Relaxed surfaces of MgC2B2 (Pbcn)

Miller indices refer to the conventional cell with roughly a = 7.4 Å, b = 5.4 Å, c = 4.7 Å. A slab's termination, or an adsorbate's site, needn't be the most stable one. Unless it was free, the lattice is the bulk crystal's, which may come from another functional.

A (100) slab (8 B, 8 C and 4 Mg atoms), relaxed in RPBE:
20
Lattice="4.7794 0 0 0 5.4704 0 0 0 21.8419" pbc="T T F"
Mg 1.221 0.67 7.407
C 0.405 4.728 8.937
C 2.786 0.646 8.97
B 4.36 0.616 8.992
B 4.359 3.38 9.001
B 2.017 4.726 9.029
C 0.38 2.008 9.071
B 1.989 2.028 9.084
C 2.791 3.374 9.199
Mg 3.591 1.82 10.901
Mg 1.188 3.651 10.941
C 1.988 2.097 12.643
B 2.762 0.745 12.812
B 0.421 2.091 12.841
B 2.79 3.443 12.758
C 4.399 3.462 12.771
C 4.374 0.742 12.905
C 1.993 4.824 12.872
B 0.42 4.855 12.85
Mg 3.559 4.8 14.435

A (100) slab with C added as an adsorbate (16 B, 17 C and 8 Mg atoms), relaxed in RPBE with the first 22 atoms held:
41
Lattice="4.7794 5.4704 0 -4.7794 5.4704 0 0 0 21.8419" pbc="T T F"
Mg -3.559 6.141 6.157
Mg 1.221 6.141 6.157
B -0.42 0.616 7.742
C 0.405 4.728 7.687
C -1.993 6.116 7.72
B -0.42 6.086 7.742
C 2.786 6.116 7.72
C 0.405 10.199 7.687
C 0.38 2.008 7.821
B -0.421 3.38 7.751
B -2.762 4.726 7.779
B 2.017 4.726 7.779
B -2.79 7.498 7.834
C 0.38 7.478 7.821
B 1.989 7.498 7.834
B -0.421 8.85 7.751
C -1.988 3.374 7.949
C 2.791 3.374 7.949
Mg -1.188 1.82 9.651
Mg 1.188 3.651 9.691
Mg -1.188 7.29 9.651
Mg 1.188 9.121 9.691
C -2.766 7.555 11.411
C 2.014 7.565 11.438
C -0.373 8.896 11.424
C -0.394 0.74 11.53
B 2.823 3.434 11.527
B 0.393 10.311 11.547
B 0.444 2.07 11.589
B -1.908 3.359 11.602
B 2.8 6.194 11.573
B -1.931 6.27 11.641
B 0.442 7.552 11.604
C -0.353 3.456 11.66
C 2.03 4.812 11.741
C -2.786 4.826 11.802
B 0.459 4.836 11.769
C -0.378 6.2 11.767
C -3.432 4.79 13.096
Mg 3.803 4.787 13.211
Mg -1.211 4.837 13.44

A (100) slab with C added as an adsorbate (16 B, 17 C and 8 Mg atoms), relaxed in RPBE with the first 22 atoms held:
41
Lattice="4.7794 5.4704 0 -4.7794 5.4704 0 0 0 21.8419" pbc="T T F"
Mg -3.559 6.141 6.157
Mg 1.221 6.141 6.157
B -0.42 0.616 7.742
C 0.405 4.728 7.687
C -1.993 6.116 7.72
B -0.42 6.086 7.742
C 2.786 6.116 7.72
C 0.405 10.199 7.687
C 0.38 2.008 7.821
B -0.421 3.38 7.751
B -2.762 4.726 7.779
B 2.017 4.726 7.779
B -2.79 7.498 7.834
C 0.38 7.478 7.821
B 1.989 7.498 7.834
B -0.421 8.85 7.751
C -1.988 3.374 7.949
C 2.791 3.374 7.949
Mg -1.188 1.82 9.651
Mg 1.188 3.651 9.691
Mg -1.188 7.29 9.651
Mg 1.188 9.121 9.691
C -0.441 3.504 11.289
C 2 7.572 11.441
B -2.048 3.469 11.515
C -2.742 7.581 11.479
C -0.36 8.943 11.518
B 2.833 3.453 11.564
C -2.78 4.849 11.645
B -1.987 6.219 11.593
B 0.432 7.563 11.603
B 0.432 10.337 11.617
C 2.033 4.836 11.703
B 0.482 4.906 11.731
C -0.39 6.211 11.715
B 2.799 6.235 11.664
C -0.38 0.755 11.765
B 0.501 2.061 11.802
C -0.021 3.409 12.647
Mg 3.639 4.759 13.311
Mg -1.338 4.958 13.442
